Relaxed structures from a DFT study of Mo(NMe2)4 adsorbed on bare α-MoO3(010)

They can include metastable forms and reference structures, such as a clean host or a free molecule. Learned potentials proposed many of the starting structures, and made any amorphous part.

A slab (C8H24Mo19N4O54), relaxed in r2SCAN+rVV10 with the first 27 atoms held:
109
Lattice="11.0355 0 0 0 11.7096 0 0 0 30" pbc="T T F"
O 2.753 3.767 5
O 6.432 3.767 5
O 10.111 3.767 5
O 2.753 7.671 5
O 6.432 7.671 5
O 10.111 7.671 5
O 2.753 11.574 5
O 6.432 11.574 5
O 10.111 11.574 5
Mo 2.754 3.602 6.657
Mo 6.432 3.602 6.657
Mo 10.111 3.602 6.657
Mo 2.754 7.505 6.657
Mo 6.432 7.505 6.657
Mo 10.111 7.505 6.657
Mo 2.754 11.409 6.657
Mo 6.432 11.409 6.657
Mo 10.111 11.409 6.657
O 2.754 1.868 6.876
O 6.432 1.868 6.876
O 10.111 1.868 6.876
O 2.754 5.771 6.876
O 6.432 5.771 6.876
O 10.111 5.771 6.876
O 2.754 9.674 6.876
O 6.432 9.674 6.876
O 10.111 9.674 6.876
O 0.915 3.876 7.196
O 4.591 3.884 7.195
O 8.273 3.879 7.195
O 0.915 7.823 7.188
O 4.594 7.797 7.184
O 8.271 7.791 7.186
O 4.587 11.698 7.196
O 8.28 11.691 7.2
O 0.914 0 7.269
O 2.726 0.002 9.01
O 6.424 0.032 9.03
O 2.737 3.903 9.012
O 6.421 3.921 9.024
O 10.136 3.906 9.011
O 2.743 7.842 8.97
O 6.422 7.834 9.048
O 10.131 7.85 8.975
O 10.155 11.707 9.043
O 0.925 5.943 9.191
O 4.571 9.81 9.336
O 4.557 1.985 9.434
O 8.294 1.97 9.438
O 4.562 5.908 9.352
O 8.29 5.883 9.363
O 8.282 9.79 9.358
Mo 0.922 0.231 9.549
O 0.928 1.984 9.513
Mo 0.912 4.225 9.514
Mo 0.913 8.049 9.504
O 0.931 9.829 9.476
Mo 8.269 0.138 9.591
Mo 4.603 0.192 9.571
Mo 4.598 4.132 9.572
Mo 8.267 4.072 9.586
Mo 4.591 8.027 9.565
Mo 8.276 7.97 9.58
O 4.63 4.044 11.248
O 0.893 4.204 11.201
O 0.9 7.712 11.158
O 4.543 7.926 11.241
O 4.599 11.707 11.246
O 0.946 0.056 11.342
O 8.243 4.016 11.26
O 8.329 7.891 11.253
O 8.255 11.696 11.266
H 10.841 2.168 11.781
H 3.618 1.988 11.942
H 1.879 2.321 11.924
H 9.114 1.994 12.103
C 2.734 2.136 12.565
C 10.098 2.072 12.566
H 2.236 8.286 12.673
H 10.719 8.219 12.801
H 2.896 3.025 13.183
H 10.121 2.98 13.178
H 3.042 9.769 13.17
N 10.335 0.897 13.388
N 2.529 0.975 13.41
C 2.239 9.073 13.43
N 0.951 9.742 13.414
Mo 0.936 11.629 13.367
H 4.5 0.295 13.559
H 8.362 0.28 13.64
C 10.8 8.937 13.62
H 9.907 9.563 13.607
C 3.694 0.645 14.211
C 9.209 0.595 14.256
H 2.444 8.625 14.409
H 10.853 8.386 14.566
H 4.041 1.545 14.732
H 8.92 1.498 14.807
H 3.46 11.582 14.942
H 9.458 11.515 14.962
H 0.786 1.976 15.392
N 0.937 11.584 15.37
H 1.101 9.537 15.82
C 0.901 1.14 16.079
C 1.013 10.496 16.316
H 1.828 1.289 16.651
H 0.072 1.16 16.799
H 0.122 10.472 16.961
H 1.879 10.62 16.982

A slab (C8H24Mo19N4O54), relaxed in r2SCAN+rVV10 with the first 27 atoms held:
109
Lattice="11.0355 0 0 0 11.7096 0 0 0 30" pbc="T T F"
O 2.753 3.767 5
O 6.432 3.767 5
O 10.111 3.767 5
O 2.753 7.671 5
O 6.432 7.671 5
O 10.111 7.671 5
O 2.753 11.574 5
O 6.432 11.574 5
O 10.111 11.574 5
Mo 2.754 3.602 6.657
Mo 6.432 3.602 6.657
Mo 10.111 3.602 6.657
Mo 2.754 7.505 6.657
Mo 6.432 7.505 6.657
Mo 10.111 7.505 6.657
Mo 2.754 11.409 6.657
Mo 6.432 11.409 6.657
Mo 10.111 11.409 6.657
O 2.754 1.868 6.876
O 6.432 1.868 6.876
O 10.111 1.868 6.876
O 2.754 5.771 6.876
O 6.432 5.771 6.876
O 10.111 5.771 6.876
O 2.754 9.674 6.876
O 6.432 9.674 6.876
O 10.111 9.674 6.876
O 0.915 3.88 7.187
O 4.593 3.885 7.19
O 8.27 3.893 7.186
O 0.915 7.822 7.193
O 4.591 7.792 7.195
O 8.272 7.802 7.189
O 4.585 11.683 7.199
O 8.28 11.689 7.195
O 0.915 11.703 7.275
O 6.449 0.028 9.03
O 2.721 3.913 8.986
O 6.448 3.921 9.049
O 10.129 3.905 8.97
O 2.736 7.85 9.011
O 6.447 7.837 9.018
O 10.111 7.845 8.983
O 2.717 11.7 9.044
O 10.137 11.702 9.043
O 0.897 5.942 9.192
O 4.578 1.983 9.348
O 8.311 2.009 9.323
O 4.581 5.865 9.38
O 8.305 5.897 9.351
O 4.588 9.79 9.436
O 8.295 9.822 9.439
O 0.896 1.986 9.465
Mo 0.912 4.215 9.483
Mo 0.912 8.03 9.537
O 0.896 9.819 9.527
Mo 0.92 0.242 9.556
Mo 4.599 0.159 9.586
Mo 8.264 0.244 9.576
Mo 4.586 4.043 9.585
Mo 8.273 4.129 9.56
Mo 4.596 7.949 9.59
Mo 8.265 8.033 9.566
O 8.321 3.979 11.233
O 0.916 4.176 11.171
O 0.896 7.702 11.189
O 8.258 7.834 11.233
O 4.602 0.131 11.267
O 8.234 0.19 11.259
O 4.532 3.934 11.257
O 4.599 7.823 11.26
O 0.95 0.119 11.354
H 10.678 9.872 11.625
H 3.37 9.927 11.832
H 1.699 9.453 12.188
H 9.011 9.859 12.199
C 10.054 9.842 12.513
C 2.647 9.743 12.63
H 10.583 3.612 12.693
H 2.135 3.64 12.778
H 10.24 8.906 13.051
H 3.01 8.908 13.237
H 2.933 2.171 13.32
Mo 0.907 0.262 13.381
N 0.832 2.148 13.415
N 10.306 10.992 13.37
H 9.775 2.263 13.493
C 2.099 2.848 13.527
C 10.645 2.919 13.534
N 2.502 10.926 13.457
H 4.476 11.622 13.524
H 8.327 11.548 13.694
C 3.693 11.277 14.206
C 9.201 11.248 14.281
H 2.223 3.284 14.525
H 10.631 3.498 14.464
H 4.062 10.387 14.729
H 8.952 10.332 14.83
H 3.472 0.347 14.933
H 9.445 0.328 14.988
N 0.916 0.319 15.386
H 1.139 9.934 15.435
H 0.764 2.37 15.82
C 0.977 10.772 16.11
C 0.743 1.408 16.318
H 0.042 10.596 16.66
H 10.823 1.323 16.857
H 1.787 10.789 16.851
H 1.535 1.393 17.08

A slab (C8H24Mo19N4O54), relaxed in r2SCAN+rVV10 with the first 27 atoms held:
109
Lattice="11.0355 0 0 0 11.7096 0 0 0 30" pbc="T T F"
O 2.753 3.767 5
O 6.432 3.767 5
O 10.111 3.767 5
O 2.753 7.671 5
O 6.432 7.671 5
O 10.111 7.671 5
O 2.753 11.574 5
O 6.432 11.574 5
O 10.111 11.574 5
Mo 2.754 3.602 6.657
Mo 6.432 3.602 6.657
Mo 10.111 3.602 6.657
Mo 2.754 7.505 6.657
Mo 6.432 7.505 6.657
Mo 10.111 7.505 6.657
Mo 2.754 11.409 6.657
Mo 6.432 11.409 6.657
Mo 10.111 11.409 6.657
O 2.754 1.868 6.876
O 6.432 1.868 6.876
O 10.111 1.868 6.876
O 2.754 5.771 6.876
O 6.432 5.771 6.876
O 10.111 5.771 6.876
O 2.754 9.674 6.876
O 6.432 9.674 6.876
O 10.111 9.674 6.876
O 0.913 3.889 7.195
O 4.593 3.899 7.189
O 8.272 3.92 7.192
O 0.907 7.779 7.199
O 4.602 7.785 7.196
O 0.915 11.692 7.191
O 4.591 11.7 7.186
O 8.272 11.687 7.186
O 8.271 7.799 7.275
O 6.45 0.001 8.969
O 10.078 0.01 8.987
O 2.769 3.934 9.019
O 6.432 3.942 8.982
O 10.093 3.947 9.011
O 2.77 7.835 9.031
O 6.46 7.798 9.046
O 10.075 7.796 9.041
O 2.769 0.019 9.05
O 8.254 2.039 9.189
O 0.9 9.79 9.346
O 4.632 9.816 9.325
O 0.903 1.962 9.378
O 4.627 1.994 9.352
O 0.91 5.888 9.437
O 4.616 5.918 9.438
Mo 8.268 0.313 9.483
Mo 8.268 4.127 9.535
O 8.254 5.915 9.527
O 8.254 9.793 9.468
Mo 0.908 0.141 9.583
Mo 4.595 0.225 9.561
Mo 0.918 4.047 9.59
Mo 4.587 4.129 9.567
Mo 0.92 7.968 9.585
Mo 8.278 8.048 9.555
Mo 4.586 8.05 9.576
O 4.645 0.076 11.235
O 8.265 0.277 11.17
O 8.248 3.796 11.188
O 4.581 3.934 11.235
O 0.856 0.032 11.256
O 0.922 3.917 11.259
O 0.919 7.941 11.267
O 4.553 7.994 11.259
O 8.319 7.923 11.353
H 7.008 5.97 11.634
H 10.729 6.023 11.829
H 9.062 5.535 12.184
H 5.339 5.96 12.201
C 6.38 5.945 12.52
C 10.008 5.827 12.626
H 6.915 11.41 12.719
H 9.549 11.399 12.702
H 6.564 5.013 13.064
H 10.377 4.99 13.226
H 10.321 9.901 13.194
N 6.627 7.102 13.371
Mo 8.272 8.067 13.38
N 8.227 9.954 13.407
N 9.855 7 13.466
H 0.786 7.722 13.531
C 9.524 10.606 13.45
C 7.041 10.766 13.59
H 4.648 7.656 13.69
H 6.157 10.132 13.673
C 0.011 7.356 14.211
C 5.52 7.357 14.279
H 9.72 11.035 14.44
H 7.13 11.398 14.48
H 0.395 6.464 14.719
H 5.271 6.442 14.828
H 5.764 8.147 14.986
H 10.82 8.124 14.951
H 8.313 6.03 15.432
N 8.266 8.136 15.383
H 8.279 10.194 15.811
C 8.276 6.88 16.11
C 8.184 9.237 16.312
H 7.378 6.786 16.736
H 9.143 6.829 16.782
H 7.228 9.229 16.858
H 8.977 9.163 17.069

A slab (C8H24Mo19N4O54), relaxed in r2SCAN+rVV10 with the first 27 atoms held:
109
Lattice="11.0355 0 0 0 11.7096 0 0 0 30" pbc="T T F"
O 2.753 3.767 5
O 6.432 3.767 5
O 10.111 3.767 5
O 2.753 7.671 5
O 6.432 7.671 5
O 10.111 7.671 5
O 2.753 11.574 5
O 6.432 11.574 5
O 10.111 11.574 5
Mo 2.754 3.602 6.657
Mo 6.432 3.602 6.657
Mo 10.111 3.602 6.657
Mo 2.754 7.505 6.657
Mo 6.432 7.505 6.657
Mo 10.111 7.505 6.657
Mo 2.754 11.409 6.657
Mo 6.432 11.409 6.657
Mo 10.111 11.409 6.657
O 2.754 1.868 6.876
O 6.432 1.868 6.876
O 10.111 1.868 6.876
O 2.754 5.771 6.876
O 6.432 5.771 6.876
O 10.111 5.771 6.876
O 2.754 9.674 6.876
O 6.432 9.674 6.876
O 10.111 9.674 6.876
O 0.915 3.893 7.188
O 4.596 3.902 7.193
O 8.271 3.894 7.202
O 0.915 7.795 7.201
O 4.592 7.8 7.209
O 8.272 7.791 7.203
O 0.913 11.7 7.193
O 4.594 11.697 7.196
O 8.27 11.693 7.202
O 2.754 0.014 8.999
O 6.419 0.013 9.033
O 10.113 0.009 9.028
O 2.754 3.922 9.005
O 6.429 3.921 9.027
O 10.121 3.923 9.015
O 2.765 7.821 9.028
O 6.427 7.821 9.004
O 10.107 7.825 9.035
O 4.588 2.033 9.3
O 8.269 1.994 9.345
O 0.92 2.009 9.386
O 0.924 5.918 9.363
O 4.592 5.915 9.37
O 8.265 5.901 9.405
O 0.926 9.807 9.361
O 4.59 9.824 9.408
O 8.257 9.8 9.392
Mo 4.581 0.286 9.544
Mo 4.6 8.063 9.549
Mo 0.913 0.242 9.573
Mo 8.272 0.23 9.573
Mo 0.918 4.15 9.575
Mo 8.282 4.12 9.564
Mo 4.59 4.154 9.551
Mo 0.911 8.044 9.568
Mo 8.27 8.027 9.579
O 0.929 0.077 11.24
O 8.28 0.111 11.248
O 4.535 0.2 11.221
O 8.32 3.935 11.232
O 0.933 4.032 11.247
O 4.566 3.981 11.224
O 0.909 7.911 11.246
O 4.648 7.874 11.23
O 8.238 7.896 11.259
H 6.564 9.996 11.901
H 2.728 6.428 12.23
H 5.892 6.107 12.295
H 7.603 5.757 12.607
H 4.931 9.961 12.583
H 2.606 8.921 12.779
C 5.981 10.101 12.823
H 6.352 4.526 12.929
C 6.587 5.592 12.968
H 6.133 11.118 13.196
H 3.664 5.383 13.311
C 2.988 6.236 13.275
H 8.457 9.113 13.289
H 2.065 5.992 13.811
C 2.81 8.627 13.813
N 6.424 9.134 13.806
N 3.611 7.414 13.852
C 7.826 9.274 14.168
N 6.442 6.094 14.334
H 1.854 8.473 14.325
H 3.336 9.452 14.309
Mo 5.391 7.655 14.454
H 8.011 10.287 14.545
H 8.434 5.8 14.939
H 8.1 8.556 14.945
H 7.33 4.468 15.3
C 7.416 5.559 15.265
H 7.251 5.966 16.262
H 5.889 10.046 16.306
N 5.304 8.034 16.352
H 4.626 6.08 16.729
C 5.382 9.346 16.968
C 4.665 7.056 17.216
H 4.383 9.744 17.199
H 3.639 7.354 17.472
H 5.938 9.289 17.912
H 5.228 6.947 18.153

A slab (C8H24Mo19N4O54, net moment 2 μB), relaxed in r2SCAN+rVV10 with the first 27 atoms held:
109
Lattice="11.0355 0 0 0 11.7096 0 0 0 30" pbc="T T F"
O 2.753 3.767 5
O 6.432 3.767 5
O 10.111 3.767 5
O 2.753 7.671 5
O 6.432 7.671 5
O 10.111 7.671 5
O 2.753 11.574 5
O 6.432 11.574 5
O 10.111 11.574 5
Mo 2.754 3.602 6.657
Mo 6.432 3.602 6.657
Mo 10.111 3.602 6.657
Mo 2.754 7.505 6.657
Mo 6.432 7.505 6.657
Mo 10.111 7.505 6.657
Mo 2.754 11.409 6.657
Mo 6.432 11.409 6.657
Mo 10.111 11.409 6.657
O 2.754 1.868 6.876
O 6.432 1.868 6.876
O 10.111 1.868 6.876
O 2.754 5.771 6.876
O 6.432 5.771 6.876
O 10.111 5.771 6.876
O 2.754 9.674 6.876
O 6.432 9.674 6.876
O 10.111 9.674 6.876
O 0.913 3.897 7.182
O 4.596 3.907 7.194
O 8.269 3.894 7.203
O 0.913 7.798 7.194
O 4.596 7.799 7.207
O 8.27 7.789 7.215
O 0.914 11.703 7.186
O 4.597 11.698 7.195
O 8.268 11.691 7.205
O 2.751 0.003 8.99
O 10.128 0.007 9.011
O 2.748 3.914 8.986
O 6.418 3.918 9.039
O 10.13 3.925 9.014
O 2.76 7.815 9.005
O 6.412 7.817 9.049
O 10.122 7.82 9.045
O 6.418 0.009 9.057
O 4.58 2.027 9.273
O 8.272 1.992 9.33
O 0.929 2.018 9.369
O 0.934 5.928 9.357
O 4.58 5.918 9.399
O 8.263 5.891 9.414
O 0.933 9.816 9.357
O 4.582 9.832 9.394
O 8.263 9.793 9.406
Mo 4.58 0.293 9.541
Mo 4.583 4.162 9.543
Mo 8.284 0.221 9.571
Mo 0.916 0.264 9.562
Mo 8.282 4.099 9.574
Mo 0.916 4.172 9.565
Mo 8.274 8.009 9.594
Mo 0.917 8.065 9.572
Mo 4.585 8.081 9.564
O 0.918 0.095 11.229
O 8.35 0.134 11.243
O 4.503 0.21 11.215
O 4.521 3.93 11.205
O 8.329 3.921 11.239
O 0.921 4.032 11.234
O 0.943 7.924 11.247
O 4.546 7.914 11.243
O 8.276 7.884 11.274
H 6.89 5.892 11.835
H 6.83 9.957 11.788
H 5.243 5.97 12.479
H 5.203 9.885 12.485
C 6.262 5.665 12.701
C 6.231 10.175 12.677
H 6.279 4.585 12.866
H 6.267 11.252 12.855
H 2.823 6.668 13.095
H 2.823 9.195 13.135
H 8.784 9.517 13.247
H 8.802 6.279 13.356
N 6.763 9.472 13.834
N 6.764 6.347 13.883
C 3.25 6.703 14.104
C 3.254 9.13 14.141
C 8.159 9.789 14.103
C 8.147 6.007 14.19
H 8.233 4.926 14.346
H 3.863 5.813 14.251
N 4.042 7.913 14.265
H 3.87 10.014 14.31
H 8.265 10.867 14.27
Mo 5.927 7.92 14.557
H 2.428 6.684 14.828
H 2.434 9.132 14.868
H 8.509 9.257 14.99
H 8.478 6.523 15.093
N 6.352 7.952 16.451
H 6.408 10.046 16.584
H 6.306 5.864 16.659
C 6.297 9.176 17.232
C 6.239 6.762 17.275
H 5.289 6.737 17.826
H 5.348 9.267 17.778
H 7.052 6.735 18.012
H 7.108 9.189 17.97
